Relaxed structures: amorphous Hf57Sr43 oxide

A learned potential made each cell by melting and quenching, and DFT then relaxed it at 0 K.

A cell of the glass, with its volume free (Hf22O61Sr17), relaxed in r2SCAN+rVV10:
100
Lattice="11.258 0 0 0 11.258 0 0 0 11.258" pbc="T T T"
O 4.189 9.06 -0.001
Sr 0.02 1.746 0.099
O 10.98 6.869 0.096
Sr 7.595 1.275 0.309
Sr 3.359 2.047 0.453
Sr 10.145 9.345 0.643
Hf 2.311 9.761 0.642
Hf 6.022 8.414 0.652
O 10.428 4.45 0.881
O 7.502 4.154 1.089
O 5.538 1.662 1.446
O 5.301 6.648 1.352
O 7.889 7.929 1.518
O 4.292 4.208 1.574
O 0.793 10.669 1.723
Hf 3.418 6.135 1.85
O 9.869 1.958 1.999
O 2.399 8.095 1.97
O 8.428 10.791 1.965
O 1.648 5.095 2.072
O 1.615 2.129 2.237
Hf 6.024 3.386 2.178
O 3.335 10.707 2.283
Hf 9.275 3.829 2.375
O 5.695 9.118 2.605
Sr 0.279 6.984 2.951
O 7.627 2.319 3.09
Hf 8.048 9.069 3.19
Sr 5.578 0.258 3.354
Hf 1.61 0.374 3.355
Hf 9.145 0.774 3.444
O 9.926 8.665 3.404
Hf 3.657 9.009 3.476
Hf 1.315 3.602 3.568
Sr 6.18 6.358 3.644
O 10.765 4.386 3.677
O 3.742 6.984 3.754
O 8.124 4.829 3.852
O 5.586 3.916 4.049
O 10.903 0.165 4.211
O 3.517 1.337 4.277
O 2.131 9.927 4.515
O 7.742 10.781 4.461
O 7.534 7.954 4.792
O 1.039 2.083 4.88
O 2.758 4.262 4.867
Hf 7.429 3.338 5.147
O 9.027 2 5.163
O 4.817 9.502 5.159
O 6.145 1.635 5.324
Hf 4.219 2.905 5.265
O 0.53 6.987 5.304
Sr 9.405 6.275 5.637
Sr 11.155 9.35 5.638
Sr 2.808 6.475 5.908
O 5.374 6.63 5.957
Hf 10.875 1.453 6.199
Hf 6.154 8.466 6.282
Hf 7.49 0.345 6.353
Sr 3.351 11.146 6.423
O 5.768 3.825 6.489
O 8.215 4.505 6.616
O 9.539 0.011 6.701
O 3.764 2.359 7.16
O 0.932 0.359 7.324
O 7.523 9.753 7.3
O 10.694 2.982 7.472
Hf 6.198 5.524 7.5
O 7.541 7.078 7.481
O 5.739 0.404 7.59
O 7.753 1.996 7.594
O 0.109 8.767 8.027
Hf 5.709 2.364 8.062
Sr 1.803 3.66 8.188
O 5.379 8.522 8.163
O 2.878 9.729 8.249
O 4.392 5.468 8.364
Hf 8.976 3.665 8.458
Sr 8.977 0.005 8.967
O 6.929 4.194 8.956
O 9.756 5.496 8.995
Hf 7.309 8.436 9.018
Hf 1.12 10.321 8.972
O 1.204 5.915 9.179
Hf 10.969 7.279 9.327
Sr 3.339 7.549 9.326
Sr 4.698 10.73 9.54
O 9.182 8.268 9.772
O 5.126 2.138 9.91
O 9.133 2.331 9.966
O 10.825 10.981 10.177
O 6.492 7.109 10.304
O 2.381 0.047 10.535
O 1.569 3.414 10.53
O 1.232 8.769 10.451
O 6.901 9.895 10.504
Sr 5.229 4.923 10.594
Hf 1.006 5.196 11.228
Sr 8.616 6.018 11.154
O 2.886 6.056 11.208

A cell of the glass, with its volume free (Hf22O60Sr16), relaxed in r2SCAN+rVV10:
98
Lattice="11.4355 0 0 0 11.4355 0 0 0 11.4355" pbc="T T T"
Sr 5.463 4.35 0.161
O 10.879 6.588 0.276
Sr 2.499 10.313 0.264
Sr 9.124 4.793 0.385
Hf 5.958 8.533 0.377
O 3.446 3.153 0.575
O 2.091 6.483 0.93
Sr 1.228 4.157 0.992
O 9.448 10.509 1.661
O 7.183 4.311 1.87
Sr 3.767 1.436 2.114
O 10.508 3.914 2.217
O 4.673 7.705 2.191
Sr 10.813 8.291 2.203
O 6.8 9.194 2.211
O 8.015 1.301 2.444
O 3.652 10.419 2.586
O 1.634 2.367 2.719
Hf 2.913 6.706 2.703
Sr 6.9 6.473 2.845
Sr 10.749 1.536 2.932
Hf 7.984 10.73 2.928
O 3.486 4.699 3.185
O 9.255 6.576 3.214
Hf 7.28 3.008 3.3
O 1.943 8.357 3.324
O 5.333 2.445 3.487
O 0.983 5.572 3.526
O 0.512 10.865 3.467
Hf 5.163 9.285 3.565
Hf 10.305 5.027 3.869
O 6.079 11.072 3.997
Hf 1.759 3.78 4.072
Hf 2.283 10.25 4.096
O 8.749 3.881 4.445
O 6.405 4.725 4.474
O 10.891 8.457 4.589
O 8.762 10.148 4.583
O 3.682 6.662 4.748
O 11.429 3.261 4.884
O 6.212 8.059 4.86
O 3.244 0.657 4.964
Hf 5.329 1.201 5.089
Hf 4.469 4.767 5.097
O 3.91 9.377 5.189
Hf 10.818 10.285 5.246
O 10.163 0.829 5.325
O 7.214 1.974 5.388
Sr 8.791 7.783 5.51
Sr 1.194 7.205 5.579
O 2.679 4.069 5.792
O 10.655 5.816 5.83
O 1.362 10.266 6.017
O 5.081 3.063 6.223
Hf 7.47 4.133 6.157
Hf 4.668 7.714 6.266
Hf 10.866 2.228 6.527
O 5.223 5.78 6.716
Sr 8.214 0.119 6.785
O 8.227 5.871 6.91
Hf 2.816 0.229 6.99
O 5.086 0.416 6.973
O 9.198 3.373 7.015
O 9.995 9.784 7.018
O 2.868 7.491 7.248
O 0.954 1.123 7.434
Hf 10.213 5.234 7.729
O 0.109 3.664 7.924
Hf 5.384 2.338 8.078
O 6.843 3.779 8.082
Sr 2.479 4.722 8.167
O 5.249 8.295 8.174
O 3.381 1.663 8.318
O 9.91 1.335 8.358
O 2.943 10.224 8.376
Sr 0.304 10.277 8.557
O 7.011 1.225 8.749
O 0.171 6.325 8.709
Sr 6.711 6.166 8.801
Hf 3.33 8.244 9.048
Hf 8.426 2.864 9.171
O 9.004 4.853 9.336
Sr 5.365 10.739 9.324
Hf 0.143 2.144 9.472
O 4.52 3.475 9.508
O 2.896 6.443 9.787
O 1.506 3.475 10.123
O 1.4 8.73 10.145
O 1.303 0.773 10.366
Hf 3.125 2.13 10.362
Hf 0.982 6.84 10.53
O 10.06 2.505 10.675
O 7.401 2.97 10.823
O 4.293 8.947 10.786
O 6.966 9.938 10.913
O 4.095 0.559 11.122
Sr 8.252 0.607 11.402
O 6.591 6.743 11.352

A cell of the glass, with its volume free (Hf22O61Sr17), relaxed in r2SCAN+rVV10:
100
Lattice="11.4205 0 0 0 11.4205 0 0 0 11.4205" pbc="T T T"
O 2.187 4.74 0.312
O 1.157 0.648 0.378
Hf 10.16 6.983 0.42
O 6.175 8.53 0.399
O 3.436 10.038 0.445
Hf 1.408 2.972 0.821
O 3.216 2.016 0.912
Sr 8.321 3.413 0.922
O 0.552 7.301 1.087
O 10.755 2.826 1.328
O 9.86 11.148 1.443
O 9.297 5.608 1.511
O 9.111 8.409 1.508
Sr 7.191 6.777 1.992
O 6.491 0.472 2.244
Sr 1.672 10.254 2.23
Sr 5.071 2.422 2.257
Sr 2.372 6.192 2.386
Sr 5.272 9.844 2.389
Hf 10.35 1.326 2.596
O 1.486 3.866 2.75
O 5.355 4.864 2.798
O 8.481 2.162 2.984
Hf 9.566 9.619 3.025
O 0.849 0.995 3.169
Sr 10.553 4.808 3.441
O 4.583 7.653 3.373
O 7.523 9.744 3.661
O 11.411 9.725 3.749
Hf 7.522 0.547 3.945
O 1.875 8.089 3.898
O 9.477 0 4.016
O 3.537 10.313 3.98
O 3.698 1.998 4.125
Hf 1.751 2.534 4.269
Hf 5.256 6.013 4.373
O 7.206 6.653 4.459
O 9.566 8.23 4.55
O 10.973 2.616 4.691
O 5.839 0.442 5.09
Hf 0.22 8.207 5.113
Hf 3.461 8.507 5.069
O 8.982 4.562 5.21
O 0.186 6.193 5.192
Hf 3.763 0.385 5.422
O 3.482 6.239 5.394
Hf 7.619 8.505 5.365
Sr 11.293 0.112 5.52
O 2.079 3.844 5.745
O 1.917 1.108 5.829
O 8.32 1.594 5.829
O 5.534 8.3 5.881
O 5.875 5.046 6.066
Sr 6.082 2.639 6.299
Hf 9.779 3.034 6.266
Hf 7.77 5.551 6.427
Hf 1.754 5.653 6.4
O 1.919 7.843 6.535
O 3.301 10.048 6.519
O 8.023 10.116 6.582
O 0.017 9.509 6.713
O 8.435 7.355 6.808
O 4.358 1.201 7.294
O 11.143 4.131 7.455
Sr 5.579 10.262 7.487
Hf 8.593 0.327 7.578
O 10.339 1.4 7.572
O 8.212 3.848 7.55
Sr 4.604 6.589 7.813
Sr 2.079 2.46 7.875
Hf 1.721 9.509 8.047
O 6.932 1.058 8.225
O 2.406 5.406 8.255
Sr 9.754 8.546 8.408
O 5.449 3.57 8.534
O 6.976 5.917 8.537
O 3.29 8.627 8.995
O 6.156 8.684 9.135
O 1.805 11.301 9.119
Hf 5.249 1.592 9.239
O 0.523 8.658 9.322
O 9.102 10.776 9.262
Hf 7.227 4.007 9.387
Hf 10.758 4.132 9.4
O 3.426 2.102 9.838
O 4.85 11.096 9.942
O 9.078 3.319 10.039
Sr 10.98 0.625 10.089
O 0.649 2.931 10.181
O 10.826 5.919 10.17
Sr 1.771 6.802 10.233
Hf 6.819 7.086 10.195
O 4.637 6.851 10.44
O 8.686 7.735 10.476
Hf 4.589 9.013 10.473
O 6.344 2.561 10.725
Sr 4.287 4.353 10.777
Hf 2.857 0.41 10.852
O 6.944 5.225 11.092
Sr 8.046 10.163 11.372

A cell of the glass, with its volume free (Hf22O61Sr17), relaxed in r2SCAN+rVV10:
100
Lattice="11.4418 0 0 0 11.4418 0 0 0 11.4418" pbc="T T T"
O 10.807 1.581 0.019
Sr 1.48 2.734 0.345
O 8.164 2.794 0.347
O 9.416 6.283 0.304
O 11.239 8.897 0.412
O 3.857 9.872 0.401
Sr 5.753 2.825 0.521
Sr 7.116 10.892 0.56
O 3.196 6.825 0.733
Hf 8.211 4.895 0.928
Hf 4.742 8.192 0.851
O 6.704 8.547 0.993
O 1.323 11.404 1.128
O 9.483 11.037 1.195
Hf 3.402 0.254 1.307
Hf 11.217 5.356 1.35
Hf 9.577 1.839 1.599
Sr 9.267 8.42 1.672
O 9.908 3.946 1.753
O 5.256 0.15 2.112
Sr 1.599 8.62 2.245
O 1.21 4.475 2.278
O 2.635 1.813 2.371
O 7.948 1.161 2.574
O 7.858 5.812 2.676
O 10.775 6.705 2.835
O 4.225 8.266 2.829
O 5.649 2.95 2.968
O 2.907 10.683 3.015
O 10.898 1.515 3.155
Sr 3.387 3.95 3.163
Hf 1.23 0.55 3.422
Hf 6.298 1.212 3.707
O 0.256 10.29 3.686
Hf 4.694 10.052 3.86
O 6.806 10.402 3.921
O 9.093 8.614 4.06
Sr 9.434 11.132 4.143
Hf 9.27 6.397 4.228
O 1.851 7.09 4.274
Sr 6.86 4.417 4.56
O 4.596 5.438 4.668
O 9.43 4.518 4.769
Sr 0.584 5.08 4.809
Hf 3.712 7.284 4.82
O 4.687 0.34 4.995
O 5.449 8.419 5.097
Hf 7.37 8.791 5.107
O 7.339 1.907 5.212
O 3.204 9.375 5.196
O 1.724 1.024 5.372
O 2.569 3.827 5.539
Sr 0.288 8.738 5.537
O 7.77 6.808 5.619
O 10.396 6.752 5.949
Sr 9.385 2.69 6.359
Hf 3.026 11.003 6.368
Hf 4.114 4.709 6.591
O 6.016 4.122 6.809
O 3.693 6.704 6.757
O 7.348 9.72 6.779
O 10.286 10.47 6.84
Hf 1.694 2.501 7.014
O 0.49 4.181 7.11
Sr 6.003 1.218 7.167
O 1.546 9.843 7.239
O 3.781 2.71 7.432
Hf 9.033 6.464 7.493
O 4.51 10.634 7.607
O 11.252 1.712 7.661
Sr 5.384 8.327 7.747
O 8.218 0.888 7.94
O 2.213 0.716 7.98
O 8.538 4.261 8.12
Hf 0.254 11.231 8.09
O 7.054 6.492 8.286
Hf 8.591 10.384 8.266
O 9.206 8.244 8.411
Hf 6.65 4.558 8.733
O 4.426 4.902 8.776
O 10.516 6.027 8.768
Hf 0.659 4.916 8.995
O 1.845 3.195 9.166
O 5.9 2.685 9.424
O 1.922 6.418 9.358
Hf 3.86 2.891 9.46
Sr 9.349 2.169 9.586
Sr 0.023 8.137 9.556
Sr 3.3 10.603 9.608
O 10.103 11.052 9.563
O 7.289 9.98 9.744
O 1.013 10.429 9.865
O 4.899 7.544 10.26
Sr 7.555 7.608 10.319
Hf 3.579 6.012 10.391
O 3.726 1.334 10.938
O 6.817 5.071 10.889
O 0.27 4.667 10.956
O 3.721 4.11 11.166
Hf 11.174 10.891 11.427

A cell of the glass, with its volume free (Hf22O60Sr16), relaxed in r2SCAN+rVV10:
98
Lattice="11.3494 0 0 0 11.3494 0 0 0 11.3494" pbc="T T T"
Sr 4.378 7.415 0.015
Sr 7.431 5.843 0.086
O 10.471 5.191 0.242
Sr 8.94 0.815 0.486
Sr 11.156 8.432 0.937
Hf 7.693 8.965 0.96
O 5.56 4.14 1.075
O 5.879 10.458 1.154
O 3.546 1.351 1.314
Sr 1.098 1.499 1.33
O 8.948 7.509 1.421
Hf 3.824 10.691 1.526
Hf 3.65 4.132 1.672
O 1.49 4.098 1.78
O 6.84 1.794 1.908
Hf 10.083 4.168 1.942
O 8.139 4.579 2.037
O 6.297 7.401 1.981
O 1.82 10.469 1.969
O 10.25 2.245 2.057
O 3.652 5.964 2.289
O 8.173 10.332 2.574
O 3.753 8.756 2.747
Hf 6.554 0.077 2.83
Hf 6.551 3.639 2.818
O 4.424 3.378 3.405
O 4.576 11.21 3.443
Sr 8.284 6.678 3.547
Hf 4.991 7.252 3.456
O 0.623 8.059 3.515
O 10.472 5.03 3.628
Sr 1.475 5.775 3.707
Hf 2.003 9.402 3.668
O 5.982 5.317 4.066
Sr 3.069 1.579 4.388
O 7.634 2.92 4.35
O 1.383 11.073 4.656
O 6.915 0.149 4.824
O 6.135 8.097 4.881
O 3.725 6.507 5.032
O 2.385 4.064 5.335
Hf 4.426 4.57 5.264
Sr 9.109 10.445 5.399
Sr 9.82 3.264 5.51
O 8.777 7.962 5.485
O 2.838 8.983 5.578
Sr 5.095 10.233 5.72
Hf 6.888 1.861 5.881
O 4.943 2.676 5.944
Sr 11.007 7.475 6.059
O 3.373 0.419 6.46
O 10.871 5.129 6.471
Hf 1.655 10.45 6.596
O 8.686 1.233 6.705
Hf 7.232 7.911 6.746
O 11.134 9.829 6.663
Hf 3.591 7.456 6.949
O 1.774 6.509 6.986
O 7.527 3.424 7.096
Hf 1.291 4.46 7.079
O 4.806 5.348 7.166
O 5.286 8.44 7.418
O 6.127 0.942 7.606
O 0.023 2.902 7.581
O 7.834 9.566 7.552
Hf 4.178 1.703 7.82
O 7.743 6.305 7.874
O 2.803 3.275 8.024
O 2.419 9.073 8.107
O 1.356 0.298 8.184
Hf 6.596 4.733 8.343
Hf 7.993 1.842 8.633
O 10.806 7.366 8.576
Sr 9.93 5.171 8.782
O 5.188 3.207 8.904
O 3.398 6.813 8.994
Sr 9.943 9.693 8.959
O 1.261 5.157 9.118
Hf 0.265 1.697 9.175
Hf 3.755 4.784 9.157
Hf 1.343 7.42 9.182
Sr 5.998 10.122 9.337
O 3.924 0.503 9.39
O 9.749 1.114 9.362
O 7.965 3.748 9.59
Hf 2.251 10.528 9.782
O 5.535 5.544 9.879
O 7.191 0.845 10.116
O 0.8 9.146 10.132
O 0.42 2.993 10.645
O 0.994 0.41 10.675
O 6.702 8.251 10.743
O 3.163 4.284 11.01
Sr 5.366 1.996 11.09
O 3.598 9.727 11.077
Hf 1.08 4.823 11.177
O 1.502 6.815 11.176
O 9.179 9.858 11.299

A cell of the glass, with its volume free (Hf22O61Sr17), relaxed in r2SCAN+rVV10:
100
Lattice="11.5411 0 0 0 11.5411 0 0 0 11.5411" pbc="T T T"
O 7.015 6.529 0.04
O 7.184 3.756 0.051
O 0.284 4.449 0.43
O 5.498 1.745 0.539
O 3.311 7.807 0.479
O 2.697 2.032 0.554
Hf 1.57 8.648 0.825
O 1.876 10.57 0.765
O 7.73 11.437 0.848
O 9.617 2.587 0.937
O 4.588 4.783 1.036
Hf 7.526 1.925 1.305
O 10.989 8.968 1.393
Hf 0.951 2.712 1.519
Hf 6.465 5.176 1.589
Hf 4.157 2.868 1.818
Hf 10.113 4.701 1.765
Sr 10.024 11.366 1.902
O 2.4 3.797 2.395
O 8.296 4.717 2.433
O 6.172 3.248 2.515
O 0.452 1.12 2.577
O 1.546 8.018 2.782
O 10.685 6.293 2.863
Sr 4.156 7.873 2.926
O 11.268 3.678 3.026
O 8.315 1.345 3.075
O 6.1 6.433 3.058
Hf 11.112 8.129 3.219
O 3.938 1.653 3.335
Sr 2.377 11.395 3.269
O 9.948 9.841 3.865
O 4.156 10.036 3.94
Sr 1.606 5.392 3.973
Sr 7.732 3.347 4.338
Sr 7.755 11.13 4.654
Sr 11.537 2.023 4.848
O 3.932 6.48 4.951
Hf 6.231 6.515 5.052
O 6.089 8.519 5.073
O 0.005 8.108 5.195
O 0.943 11.187 5.309
Sr 4.264 2.709 5.44
O 1.936 3.413 5.382
O 8.131 6.575 5.578
Hf 10.912 10.017 5.601
O 6.131 4.503 5.737
Hf 4.73 9.835 5.781
O 7.092 1.567 5.915
O 9.769 0.048 6.281
O 4.413 0.314 6.463
Sr 10.3 6.327 6.571
O 1.501 6.076 6.745
O 11.037 3.908 6.755
O 3.296 8.883 6.788
O 6.495 10.357 6.806
Hf 3.473 6.73 6.952
Hf 1.475 4.049 7.184
O 5.566 6.806 7.222
O 9.976 9.107 7.2
O 3.815 4.682 7.446
Sr 7.616 8.256 7.396
Sr 2.221 11.427 7.366
Hf 6.197 0.709 7.48
Sr 8.942 2.635 7.503
Hf 5.878 4.825 7.746
O 2.013 2.179 7.885
O 6.393 2.833 8.186
Sr 1.032 8.138 8.342
Hf 9.742 10.907 8.288
O 7.974 0.35 8.443
O 7.804 5.634 8.393
O 0.258 10.517 8.588
O 10.438 1.311 8.715
O 3.183 7.086 8.965
O 10.89 6.605 9.141
O 1.279 4.168 9.421
O 5.619 0.665 9.527
O 8.472 9.611 9.493
O 9.535 3.736 9.714
O 2.356 0.211 9.798
O 5.752 4.838 9.809
Hf 2.097 2.23 9.887
O 3.907 2.944 10.004
Hf 11.065 4.944 10.128
Hf 5.86 2.664 10.218
Hf 7.851 5.195 10.344
Sr 5.143 7.747 10.358
Hf 7.305 11.079 10.4
Hf 0.639 10.975 10.527
O 7.844 1.634 10.63
Hf 9.881 1.813 10.574
Sr 3.258 5.278 10.601
O 0.663 8.892 10.595
O 5.832 9.86 10.808
O 10.163 11.259 10.825
Sr 9.771 8.196 10.964
O 0.398 1.689 11.071
O 9.607 5.738 11.443
Sr 4.121 11.395 11.439
